Relaxed crystal structures

Sc2OsZn (Fm-3m), relaxed in r2SCAN+rVV10:
{"group": "Fm-3m", "cell": {"a": 6.48}, "sites": [["Sc", "8c", 0.25, 0.25, 0.25], ["Os", "4a", 0, 0, 0], ["Zn", "4b", 0.5, 0.5, 0.5]]}

La2OsZn (Fm-3m), relaxed in r2SCAN+rVV10:
{"group": "Fm-3m", "cell": {"a": 7.235}, "sites": [["La", "8c", 0.25, 0.25, 0.25], ["Os", "4a", 0, 0, 0], ["Zn", "4b", 0.5, 0.5, 0.5]]}

Y2OsHg (Fm-3m), relaxed in r2SCAN+rVV10:
{"group": "Fm-3m", "cell": {"a": 7.042}, "sites": [["Y", "8c", 0.25, 0.25, 0.25], ["Os", "4a", 0, 0, 0], ["Hg", "4b", 0.5, 0.5, 0.5]]}

LiY2Os (Fm-3m), relaxed in r2SCAN+rVV10:
{"group": "Fm-3m", "cell": {"a": 6.908}, "sites": [["Y", "8c", 0.25, 0.25, 0.25], ["Os", "4a", 0, 0, 0], ["Li", "4b", 0.5, 0.5, 0.5]]}

LiLa2Os (Fm-3m), relaxed in r2SCAN+rVV10:
{"group": "Fm-3m", "cell": {"a": 7.223}, "sites": [["La", "8c", 0.25, 0.25, 0.25], ["Os", "4a", 0, 0, 0], ["Li", "4b", 0.5, 0.5, 0.5]]}

LiCe2Os (Fm-3m), relaxed in r2SCAN+rVV10:
{"group": "Fm-3m", "cell": {"a": 6.985}, "sites": [["Ce", "8c", 0.25, 0.25, 0.25], ["Os", "4a", 0, 0, 0], ["Li", "4b", 0.5, 0.5, 0.5]]}

Y2MgOs (Fm-3m), relaxed in r2SCAN+rVV10:
{"group": "Fm-3m", "cell": {"a": 7.048}, "sites": [["Y", "8c", 0.25, 0.25, 0.25], ["Os", "4a", 0, 0, 0], ["Mg", "4b", 0.5, 0.5, 0.5]]}

Yb2OsIr (Fm-3m), relaxed in r2SCAN+rVV10:
{"group": "Fm-3m", "cell": {"a": 6.656}, "sites": [["Yb", "8c", 0.25, 0.25, 0.25], ["Os", "4a", 0, 0, 0], ["Ir", "4b", 0.5, 0.5, 0.5]]}

Ca2OsIr (Fm-3m), no spin, relaxed in r2SCAN+rVV10:
{"group": "Fm-3m", "cell": {"a": 6.749}, "sites": [["Ca", "8c", 0.25, 0.25, 0.25], ["Os", "4a", 0, 0, 0], ["Ir", "4b", 0.5, 0.5, 0.5]]}

NaLu2Os (Fm-3m), relaxed in r2SCAN+rVV10:
{"group": "Fm-3m", "cell": {"a": 6.884}, "sites": [["Lu", "8c", 0.25, 0.25, 0.25], ["Os", "4a", 0, 0, 0], ["Na", "4b", 0.5, 0.5, 0.5]]}

Sc2OsTl (Fm-3m), relaxed in r2SCAN+rVV10:
{"group": "Fm-3m", "cell": {"a": 6.713}, "sites": [["Sc", "8c", 0.25, 0.25, 0.25], ["Os", "4a", 0, 0, 0], ["Tl", "4b", 0.5, 0.5, 0.5]]}

Lu2MgOs (Fm-3m), relaxed in r2SCAN+rVV10:
{"group": "Fm-3m", "cell": {"a": 6.86}, "sites": [["Lu", "8c", 0.25, 0.25, 0.25], ["Os", "4a", 0, 0, 0], ["Mg", "4b", 0.5, 0.5, 0.5]]}

LiLu2Os (Fm-3m), no spin, relaxed in r2SCAN+rVV10:
{"group": "Fm-3m", "cell": {"a": 6.718}, "sites": [["Lu", "8c", 0.25, 0.25, 0.25], ["Os", "4a", 0, 0, 0], ["Li", "4b", 0.5, 0.5, 0.5]]}
